Relaxed surfaces of Ag2S (P212121)

Miller indices refer to the conventional cell with roughly a = 4.3 Å, b = 6.9 Å, c = 7.3 Å. A slab's termination, or an adsorbate's site, needn't be the most stable one. Unless it was free, the lattice is the bulk crystal's, which may come from another functional.

A (012) slab (64 Ag and 32 S atoms), relaxed in r2SCAN+rVV10 with the first 36 atoms held:
96
Lattice="8.6415 0 0 0 15.5347 0 0 0 27.221" pbc="T T F"
Ag 4.281 0.553 11.411
Ag 8.601 0.553 11.411
Ag 3.648 3.521 11.462
Ag 7.969 3.521 11.462
S 3.798 6.247 11.948
S 8.119 6.247 11.948
S 2.683 14.061 11.973
S 7.004 14.061 11.973
S 1.638 2.182 12.405
S 5.959 2.182 12.405
S 0.522 9.902 12.38
S 4.843 9.902 12.38
Ag 1.488 4.908 12.891
Ag 5.809 4.908 12.891
Ag 2.12 7.876 12.942
Ag 6.441 7.876 12.942
Ag 2.2 11.643 13.163
Ag 6.521 11.643 13.163
Ag 0.672 14.039 13.611
Ag 4.993 14.039 13.611
Ag 2.833 0.466 13.948
Ag 7.154 0.466 13.948
Ag 0.04 2.863 14.395
Ag 4.361 2.863 14.395
Ag 4.281 6.63 14.616
Ag 8.601 6.63 14.616
Ag 3.648 9.598 14.667
Ag 7.969 9.598 14.667
S 2.683 4.603 15.178
S 7.004 4.603 15.178
S 3.798 12.323 15.153
S 8.119 12.323 15.153
S 0.522 0.444 15.586
S 4.843 0.444 15.586
S 1.638 8.259 15.611
S 5.959 8.259 15.611
S 0.998 4.633 7.59
Ag 0.025 6.953 8.017
Ag 0.308 2.339 8.058
Ag 3.095 3.332 8.229
S 6.786 8.507 8.317
S 1.46 12.118 8.314
Ag 3.522 13.948 8.301
S 2.537 8.198 8.389
Ag 0.103 9.979 8.417
Ag 4.252 10.023 8.383
S 4.009 0.838 8.545
Ag 7.692 12.533 8.572
S 8.17 0.204 8.725
Ag 7.42 4.53 8.678
Ag 3.841 6.182 8.695
S 5.302 12.193 8.674
S 5.167 4.265 9.381
Ag 6.388 1.879 9.595
Ag 5.923 14.607 9.672
Ag 1.23 14.171 9.857
Ag 2.122 1.431 10.003
Ag 1.448 5.125 10.089
Ag 6.232 6.762 10.147
Ag 2.157 10.777 10.348
Ag 0.821 8.062 10.479
Ag 3.801 8.458 10.613
Ag 6.694 9.71 10.569
Ag 4.447 12.327 11.125
Ag 8.499 12.122 11.3
Ag 1.534 11 16.044
Ag 5.866 11.036 16.026
Ag 6.535 2.206 16.353
Ag 6.495 13.883 16.42
Ag 1.794 2.327 16.68
Ag 1.154 13.783 16.743
Ag 5.748 5.951 16.932
Ag 8.541 5.264 17.138
Ag 2.831 6.267 17.213
Ag 4.194 3.622 17.287
Ag 0.056 8.946 17.364
Ag 4.763 8.974 17.703
Ag 3.541 12.237 17.667
Ag 3.474 15.313 17.685
S 7.854 2.544 18.54
Ag 6.535 0.536 18.663
Ag 0.845 0.596 18.923
S 3.114 2.05 18.948
Ag 6.081 11.435 18.902
S 5.519 13.863 18.851
Ag 1.063 11.184 19.001
Ag 7.958 13.597 18.993
Ag 1.881 4.135 19.089
Ag 6.242 4.205 19.132
S 4.772 6.127 19.204
S 0.808 6.304 19.189
Ag 6.984 7.305 19.151
Ag 2.272 8.263 19.156
S 1.72 13.744 19.204
S 3.539 10.312 19.346
S 7.695 9.737 19.397

A (021) slab (32 Ag and 16 S atoms), relaxed in r2SCAN+rVV10 with the first 18 atoms held:
48
Lattice="4.3208 0 0 0 16.041 0 0 0 26.6799" pbc="T T F"
Ag 4.281 4.149 11.43
S 0.522 8.108 11.602
Ag 0.672 1.19 11.962
Ag 0.04 10.758 12.098
Ag 1.488 13.296 12.12
S 3.798 14.934 12.168
S 1.638 4.857 13.202
Ag 3.648 6.494 13.25
Ag 2.2 9.032 13.272
Ag 2.833 2.559 13.408
S 2.683 11.682 13.768
Ag 2.12 15.641 13.941
Ag 4.281 13.64 14.534
S 0.522 1.559 14.706
Ag 0.672 10.682 15.066
Ag 0.04 4.209 15.202
Ag 1.488 6.747 15.224
S 3.798 8.384 15.272
S 3.692 9.26 6.854
Ag 1.49 12.51 7.52
S 3.589 13.916 7.485
Ag 1.534 9.426 7.791
Ag 3.64 7.36 8.315
Ag 1.438 15.212 8.35
Ag 3.75 11.117 8.713
S 3.66 5.126 9.221
S 0.747 1.393 9.38
Ag 2.006 3.422 9.45
Ag 3.527 13.822 9.952
S 1.565 11.538 10.211
Ag 2.844 0.572 10.335
Ag 1.854 6.36 10.422
Ag 2.729 9.123 10.428
Ag 2.849 12.047 16.309
S 1.651 14.393 16.26
Ag 3.744 15.971 16.369
Ag 1.973 2.447 16.452
S 3.328 4.271 17.431
Ag 2.882 7.923 17.407
Ag 0.77 5.857 18.028
Ag 1.747 0.024 18.425
Ag 3.949 2.149 18.39
S 3.81 11.47 18.494
Ag 3.913 13.964 18.756
Ag 0.497 9.3 18.972
Ag 1.656 12.076 19.184
S 1.877 7.446 19.467
S 3.913 0.156 19.704

A (021) slab (48 Ag and 24 S atoms), relaxed in r2SCAN+rVV10 with the first 18 atoms held:
72
Lattice="4.3208 0 0 0 16.041 0 0 0 32.8881" pbc="T T F"
Ag 4.281 13.64 14.534
S 0.522 1.559 14.706
Ag 0.672 10.682 15.066
Ag 0.04 4.209 15.202
Ag 1.488 6.747 15.224
S 3.798 8.384 15.272
S 1.638 14.348 16.306
Ag 2.2 2.483 16.376
Ag 3.648 15.986 16.354
Ag 2.833 12.05 16.512
S 2.683 5.132 16.872
Ag 2.12 9.092 17.045
Ag 4.281 7.091 17.638
S 0.522 11.051 17.81
Ag 0.672 4.133 18.17
Ag 1.488 0.198 18.329
Ag 0.04 13.7 18.307
S 3.798 1.835 18.376
S 3.693 9.385 6.816
S 3.609 14.082 7.504
Ag 1.506 12.689 7.693
Ag 1.536 9.473 7.788
Ag 3.662 7.459 8.242
Ag 1.542 15.389 8.454
Ag 3.735 11.181 8.696
S 3.657 5.207 9.109
Ag 2.046 3.49 9.444
S 0.795 1.472 9.611
Ag 3.673 13.918 9.94
S 1.514 11.481 10.227
Ag 1.84 6.471 10.28
Ag 2.769 9.175 10.445
Ag 2.875 0.598 10.6
Ag 0.043 4.448 11.357
S 0.495 8.098 11.606
Ag 1.612 13.336 12.008
Ag 0.727 1.469 12.141
Ag 4.311 10.864 12.148
S 3.833 14.885 12.225
Ag 3.464 6.559 13.085
S 1.647 4.799 13.216
Ag 2.12 9.068 13.298
Ag 2.89 2.672 13.437
S 2.664 11.691 13.83
Ag 2.089 15.647 13.908
Ag 3.64 9.415 19.439
Ag 2.246 11.928 19.447
S 1.609 7.781 19.509
Ag 2.834 5.557 19.661
S 2.63 14.613 19.993
Ag 2.147 2.527 20.214
Ag 4.311 0.578 20.699
S 0.381 4.363 20.856
Ag 0.695 13.484 21.239
Ag 1.507 9.764 21.435
Ag 0.046 7.347 21.452
S 3.788 11.313 21.459
S 1.611 1.225 22.529
Ag 1.875 5.361 22.499
Ag 2.899 14.957 22.468
Ag 3.697 2.822 22.63
S 3.143 7.214 23.564
Ag 2.876 10.876 23.627
Ag 0.651 8.763 24.152
Ag 3.819 5.109 24.522
Ag 1.649 3.011 24.633
S 3.749 14.451 24.704
Ag 3.836 0.921 24.965
Ag 0.499 12.317 25.129
Ag 1.596 15.111 25.359
S 1.722 10.362 25.602
S 3.82 3.16 25.908

A (012) slab (32 Ag and 16 S atoms), relaxed in r2SCAN+rVV10 with the first 20 atoms held:
48
Lattice="4.3208 0 0 0 15.5347 0 0 0 26.8837" pbc="T T F"
Ag 4.281 0.553 11.074
Ag 3.648 3.521 11.125
S 3.798 6.247 11.61
S 2.683 14.061 11.635
S 0.522 9.902 12.043
S 1.638 2.182 12.068
Ag 1.488 4.908 12.554
Ag 2.12 7.876 12.605
Ag 2.2 11.643 12.826
Ag 0.672 14.039 13.273
Ag 2.833 0.466 13.611
Ag 0.04 2.863 14.058
Ag 4.281 6.63 14.279
Ag 3.648 9.598 14.33
S 2.683 4.603 14.841
S 3.798 12.323 14.816
S 0.522 0.444 15.248
S 1.638 8.259 15.273
Ag 1.488 10.984 15.759
Ag 2.12 13.952 15.81
S 1.47 4.23 7.66
Ag 3.654 2.897 7.86
Ag 0.133 6.281 7.915
Ag 0.217 9.99 8.151
S 2.926 8.148 8.278
Ag 3.781 13.282 8.267
S 3.893 0.415 8.404
S 1.582 11.93 8.637
Ag 1.726 14.959 9.247
Ag 1.504 2.512 9.567
Ag 2.312 5.495 9.668
Ag 0.813 8.01 10.082
Ag 2.746 10.158 10.323
Ag 0.221 12.423 10.833
Ag 2.382 2.083 16.051
Ag 0.585 4.347 16.561
Ag 2.973 6.495 16.802
Ag 0.152 9.01 17.215
Ag 3.664 11.994 17.317
Ag 3.886 15.081 17.637
S 3.743 2.575 18.247
S 1.733 14.091 18.48
Ag 1.621 1.224 18.617
S 0.766 6.358 18.606
Ag 2.377 4.516 18.732
Ag 2.294 8.225 18.968
Ag 1.494 11.609 19.024
S 3.631 10.275 19.224

A (122) slab (40 Ag and 20 S atoms), relaxed in r2SCAN+rVV10 with the first 21 atoms held:
60
Lattice="9.9864 0 0 4.7264 9.9768 0 0 0 25.2552" pbc="T T F"
Ag 4.506 0.495 11.099
Ag 10.797 6.064 11.519
Ag 8.378 7.701 11.577
S 9.4 3.96 11.806
Ag 2.086 3.367 11.87
Ag 12.923 9.078 11.882
Ag 9.947 1.447 12.139
S 3.483 6.306 12.064
S 6.807 9.934 12.33
S 6.077 2.264 12.655
Ag 7.3 5.285 12.707
Ag 5.583 7.749 12.76
Ag 4.506 4.237 13.259
Ag 3.651 1.467 13.736
Ag 10.797 9.806 13.678
Ag 8.197 2.844 14.041
Ag 12.073 7.109 14.029
S 9.4 7.703 13.966
S 8.743 0.071 14.224
Ag 9.947 5.19 14.298
S 2.08 3.7 14.49
S 3.485 6.492 7.19
Ag 4.514 4.287 7.342
S 7.513 9.001 7.264
S 9.868 4.844 7.428
Ag 8.803 7.023 7.458
Ag 5.438 7.829 7.488
S 6.111 2.398 7.589
Ag 3.703 1.069 8.219
Ag 8.686 2.732 8.242
Ag 11.489 7.224 8.552
Ag 6.306 0.203 8.725
Ag 11.867 4.375 8.742
S 9.179 0.398 9.476
Ag 1.199 1.789 9.519
Ag 6.147 3.954 9.577
Ag 8.742 5.259 9.602
Ag 4.009 6.34 9.626
Ag 6.789 9.081 9.715
S 3.467 2.881 9.949
S 6.567 6.262 10.483
S 10.746 8.488 10.56
Ag 7.536 1.766 10.749
Ag 1.035 1.358 14.734
Ag 7.455 6.897 15.106
S 5.38 5.705 15.346
Ag 5.175 8.464 15.45
Ag 7.195 0.844 16.025
Ag 3.524 2.727 16.143
Ag 10.482 8.285 16.171
Ag 7.875 9.805 16.176
Ag 6.149 3.532 16.401
S 8.679 3.854 16.441
Ag 3.331 6.246 16.518
Ag 9.796 1.882 17.15
Ag 10.312 5.513 17.069
S 5.099 1.239 17.2
S 5.722 9.845 17.585
Ag 13.481 8.865 17.675
S 11.697 7.242 18.039

A (131) slab (48 Ag and 24 S atoms), relaxed in r2SCAN+rVV10 with the first 27 atoms held:
72
Lattice="8.4379 0 0 1.8003 13.0829 0 0 0 25.7127" pbc="T T F"
Ag 1.397 0.313 10.717
S 5.634 11.952 10.701
Ag 6.884 8.968 11.098
Ag 4.007 9.817 11.244
Ag 8.105 11.603 11.423
S 1.08 6.802 11.56
Ag 4.919 4.115 11.763
S 4.763 7.538 12.076
S 6.375 1.235 12.224
Ag 7.046 6.313 12.195
Ag 1.303 9.298 12.225
Ag 2.041 4.627 12.456
S 1.621 2.027 12.65
Ag 7.622 3.471 12.666
Ag 4.672 12.126 13.047
Ag 1.794 12.975 13.193
Ag 4.092 1.678 13.372
S 7.305 9.96 13.509
Ag 2.706 7.274 13.712
S 2.551 10.696 14.025
Ag 4.834 9.472 14.144
S 4.162 4.394 14.173
Ag 7.529 12.457 14.174
Ag 8.267 7.786 14.405
S 7.846 5.186 14.599
Ag 5.41 6.63 14.615
Ag 0.659 2.202 14.996
S 2.067 0.756 6.829
S 6.635 0.395 7.45
Ag 4.23 0.141 7.723
Ag 8.73 2.173 7.785
S 3.588 8.594 7.833
Ag 9.631 8.884 8.172
Ag 2.738 12.231 8.227
Ag 2.983 2.593 8.319
Ag 5.839 2.659 8.332
S 7.208 8.887 8.536
Ag 8.003 11.244 8.491
Ag 5.223 6.823 8.743
Ag 4.963 10.481 8.689
S 8.047 4.32 8.816
Ag 2.003 5.084 9.152
S 4.415 4.435 9.335
Ag 7.99 6.724 9.404
Ag 7.12 0.755 9.894
Ag 2.839 7.62 10.008
S 1.908 11.18 10.302
Ag 4.303 1.392 10.521
Ag 0.75 2.982 10.514
Ag 6.163 3.055 15.092
Ag 1.877 4.699 15.158
S 3.329 0.22 15.415
Ag 8.986 10.657 15.735
S 7.067 0.834 15.869
Ag 2.722 12.619 16.026
S 1.944 7.241 16.387
Ag 3.019 9.522 16.418
S 5.77 8.196 16.609
Ag 4.037 2.211 16.762
Ag 6.827 12.353 16.997
Ag 8.393 5.625 17.225
Ag 8.214 8.343 17.182
S 1.126 3.211 17.427
Ag 5.564 5.961 17.493
Ag 2.911 5.227 17.666
Ag 7.139 3.262 17.783
Ag 5.19 10.215 17.858
S 8.264 10.704 18.137
Ag 1.826 1.032 18.244
S 4.882 3.826 18.412
Ag 2.088 11.354 18.46
S 4.246 11.991 19.141

A (130) slab (48 Ag and 24 S atoms), relaxed in r2SCAN+rVV10 with the first 28 atoms held:
72
Lattice="7.2477 0 0 0 14.6704 0 0 0 26.6646" pbc="T T F"
S 4.774 4.892 11.247
S 2.473 12.202 11.294
Ag 6.939 3.463 11.392
Ag 1.031 9.08 11.371
Ag 4.655 1.665 11.692
Ag 3.315 7.282 11.671
S 1.151 5.853 11.816
S 6.097 13.213 11.769
Ag 0.309 0.668 12.053
Ag 2.593 3.724 12.42
Ag 6.217 10.838 12.666
Ag 3.932 13.895 13.034
S 2.473 1.35 13.317
S 4.774 8.71 13.27
Ag 6.939 7.281 13.416
Ag 1.031 12.898 13.394
Ag 4.655 5.483 13.716
Ag 3.315 11.1 13.694
S 6.097 2.36 13.793
S 1.151 9.671 13.84
Ag 0.309 4.485 14.076
Ag 2.593 7.542 14.444
Ag 6.217 14.656 14.69
Ag 3.932 3.042 15.057
S 2.473 5.167 15.341
S 4.774 12.528 15.294
Ag 1.031 2.045 15.418
Ag 6.939 11.098 15.439
S 4.278 11.882 6.443
Ag 6.409 12.692 7.19
S 6.077 5.733 7.542
Ag 3.921 14.082 7.619
Ag 5.227 10.308 8.019
S 1.314 13.254 8.038
Ag 2.505 10.925 8.206
Ag 0.477 7.392 8.276
Ag 5.625 3.446 8.377
Ag 4.232 6.968 8.531
Ag 6.846 0.08 9.082
S 4.683 1.283 9.119
S 2.446 8.519 9.11
Ag 0.681 4.825 9.152
S 1.091 2.313 9.658
Ag 3.203 3.591 9.733
Ag 0.273 11.583 9.84
Ag 4.704 12.568 9.759
S 6.124 9.363 10.015
Ag 2.47 14.655 10.169
Ag 6.193 6.897 10.623
Ag 3.853 10.11 10.939
Ag 3.336 0.331 15.73
Ag 4.396 9.278 15.7
S 1.158 13.585 15.792
Ag 0.212 8.302 15.874
Ag 2.601 11.576 16.401
Ag 4.49 5.873 16.514
Ag 6.106 3.457 16.787
Ag 6.999 0.13 17.483
S 4.814 1.361 17.548
Ag 1.04 5.052 17.497
S 6.502 6.7 17.487
Ag 4.544 13.243 17.743
Ag 3.407 3.452 17.796
S 3.218 8.667 17.802
S 1.068 2.56 17.974
Ag 1.158 9.86 18.011
S 6.48 11.325 18.214
Ag 5.77 8.96 18.254
Ag 2.378 0.522 18.667
Ag 3.637 10.876 18.981
Ag 1.172 12.54 18.993
S 3.28 13.215 19.893

A (130) slab (72 Ag and 36 S atoms), relaxed in r2SCAN+rVV10 with the first 25 atoms held:
108
Lattice="7.2477 0 0 0 14.6704 0 0 0 32.7349" pbc="T T F"
Ag 2.593 7.542 14.444
Ag 6.217 14.656 14.69
Ag 3.932 3.042 15.057
S 2.473 5.167 15.341
S 4.774 12.528 15.294
Ag 1.031 2.045 15.418
Ag 6.939 11.098 15.439
Ag 3.315 0.247 15.718
Ag 4.655 9.301 15.739
S 6.097 6.178 15.816
S 1.151 13.488 15.863
Ag 0.309 8.303 16.1
Ag 2.593 11.36 16.467
Ag 6.217 3.803 16.713
Ag 3.932 6.86 17.08
S 4.774 1.675 17.317
Ag 1.031 5.863 17.441
S 2.473 8.985 17.364
Ag 6.939 0.246 17.462
Ag 3.315 4.065 17.741
S 6.097 9.996 17.84
Ag 4.655 13.118 17.762
S 1.151 2.636 17.887
Ag 0.309 12.121 18.123
Ag 2.593 0.507 18.49
S 4.303 11.759 6.403
Ag 6.428 12.594 7.119
Ag 3.969 13.967 7.517
S 6.107 5.732 7.597
S 1.315 13.245 7.925
Ag 5.205 10.313 8.133
Ag 2.472 10.942 8.176
Ag 5.491 3.507 8.431
Ag 0.492 7.38 8.358
Ag 4.3 7.071 8.463
Ag 6.792 0.089 8.915
S 4.6 1.27 8.94
S 2.485 8.561 9.065
Ag 0.481 4.882 9.503
S 0.904 2.281 9.743
Ag 0.297 11.703 9.841
Ag 4.802 12.68 9.819
Ag 3.025 3.527 9.861
Ag 2.425 14.606 9.956
S 6.275 9.382 10.058
Ag 6.064 6.92 10.695
Ag 4.041 10.175 10.972
S 4.601 4.889 11.274
Ag 1.315 9.337 11.315
S 2.574 12.259 11.275
Ag 4.365 1.457 11.478
Ag 6.571 3.275 11.498
Ag 3.269 7.289 11.47
Ag 0.454 0.715 11.874
S 1.096 5.911 11.873
S 6.222 13.334 11.852
Ag 2.521 3.769 12.593
Ag 6.326 10.874 12.616
Ag 3.968 13.831 13.02
S 2.537 1.323 13.317
Ag 6.944 7.439 13.33
S 4.704 8.687 13.303
Ag 1.112 12.965 13.369
Ag 4.669 5.55 13.704
Ag 3.361 11.078 13.665
S 6.121 2.359 13.88
S 1.156 9.703 13.866
Ag 0.23 4.563 14.026
Ag 6.158 7.631 18.874
Ag 3.938 10.688 19.115
Ag 6.885 4.132 19.396
Ag 0.998 9.711 19.421
S 2.512 12.835 19.382
S 4.726 5.426 19.507
Ag 4.847 2.229 19.743
Ag 3.196 7.872 19.699
S 6.372 13.867 19.875
S 1.013 6.436 20.126
Ag 0.344 1.445 20.205
Ag 2.289 4.268 20.461
Ag 6.139 11.467 20.791
Ag 4.12 14.293 20.939
S 4.824 9.178 21.231
S 2.888 2.019 21.349
Ag 1.256 13.683 21.577
S 1.108 10.372 21.819
Ag 3.292 11.698 21.846
Ag 4.142 5.939 21.855
Ag 7.003 7.935 21.902
Ag 0.045 5.06 22.092
Ag 2.687 8.473 22.487
Ag 4.752 2.871 22.621
Ag 6.231 0.405 22.764
Ag 1.067 2.448 22.894
Ag 7.105 11.857 23.497
S 4.835 12.972 23.463
Ag 3.438 0.46 23.59
Ag 4.75 10.134 23.707
S 6.53 3.593 24.006
S 1.123 14.29 24.034
S 3.22 5.591 24.083
Ag 1.171 6.814 24.17
Ag 5.76 5.967 24.337
S 6.519 8.313 24.543
Ag 2.396 12.235 24.7
Ag 3.653 7.878 25.095
Ag 1.271 9.559 25.065
S 3.407 10.278 25.841

A (102) slab (64 Ag and 32 S atoms), relaxed in r2SCAN+rVV10 with the first 36 atoms held:
96
Lattice="11.2785 0 0 0 13.7403 0 0 0 25.5062" pbc="T T F"
Ag 4.617 0.771 10.988
S 8.976 3.462 10.963
Ag 4.617 7.641 10.988
S 8.976 10.332 10.963
S 0.831 6.844 11.338
S 0.831 13.714 11.338
Ag 2.982 5.313 11.416
Ag 2.982 12.183 11.416
Ag 9.632 6.099 11.512
Ag 9.632 12.969 11.512
Ag 5.963 4.992 11.608
Ag 5.963 11.862 11.608
Ag 7.028 1.557 12.753
Ag 3.359 2.664 12.849
Ag 7.028 8.427 12.753
Ag 3.359 9.534 12.849
Ag 10.008 1.878 12.945
Ag 10.008 8.748 12.945
S 0.881 3.408 13.023
S 0.881 10.279 13.023
S 4.015 0.027 13.398
Ag 8.373 4.206 13.373
S 4.015 6.897 13.398
Ag 8.373 11.076 13.373
S 5.665 3.462 13.74
S 5.665 10.332 13.74
Ag 1.307 0.771 13.765
Ag 1.307 7.641 13.765
S 8.799 6.844 14.115
S 8.799 13.714 14.115
Ag 10.95 5.313 14.193
Ag 10.95 12.183 14.193
Ag 6.321 6.099 14.289
Ag 6.321 12.969 14.289
Ag 2.652 4.992 14.385
Ag 2.652 11.862 14.385
S 9.519 7.091 6.743
S 7.202 3.08 6.97
S 7.248 10.569 7.323
Ag 9.859 2.696 7.359
Ag 9.609 9.505 7.451
Ag 5.718 8.716 7.608
S 10.288 0.109 7.716
Ag 5.344 1.705 7.696
Ag 10.91 5.469 7.738
Ag 5.645 4.773 7.92
Ag 2.431 8.161 7.873
Ag 1.394 0.065 8.117
S 0.79 9.943 8.07
Ag 5.74 12.286 8.1
S 0.92 3.466 8.15
Ag 2.566 5.244 8.329
Ag 2.864 11.382 8.34
Ag 7.883 0.836 8.352
S 4.396 6.849 8.417
S 3.825 0.038 8.54
Ag 8.161 7.3 8.641
Ag 8.36 4.599 8.727
Ag 9.005 11.932 8.748
Ag 10.36 1.535 9.943
Ag 10.498 8.445 9.99
Ag 6.767 9.662 9.983
Ag 0.45 11.569 9.982
Ag 6.632 2.709 10.145
Ag 2.03 1.961 10.217
S 4.163 3.445 10.194
S 4.228 10.249 10.285
Ag 0.383 4.297 10.511
Ag 1.962 8.981 10.5
S 7.256 0.034 10.737
S 7.259 6.895 10.798
Ag 4.528 8.653 15.329
Ag 1.538 9.694 15.52
Ag 4.577 1.476 15.618
Ag 0.312 2.913 15.651
S 9.085 3.348 15.937
S 8.611 10.125 15.878
Ag 10.346 8.424 16.025
Ag 10.184 0.372 16.089
Ag 4.912 4.372 16.097
S 0.892 6.835 16.321
Ag 7.182 8.097 16.263
Ag 7.421 1.639 16.386
S 2.708 3.148 16.43
Ag 4.73 11.767 16.514
Ag 1.935 0.836 16.64
Ag 7.536 5.036 16.719
Ag 7.573 12.16 16.747
Ag 3.293 6.633 16.841
Ag 10.395 5.249 16.874
Ag 10.406 11.349 16.957
S 3.367 9.856 17.233
S 5.88 0.045 17.335
Ag 1.967 11.786 17.334
S 5.71 6.474 17.413
S 0.259 13.324 17.953
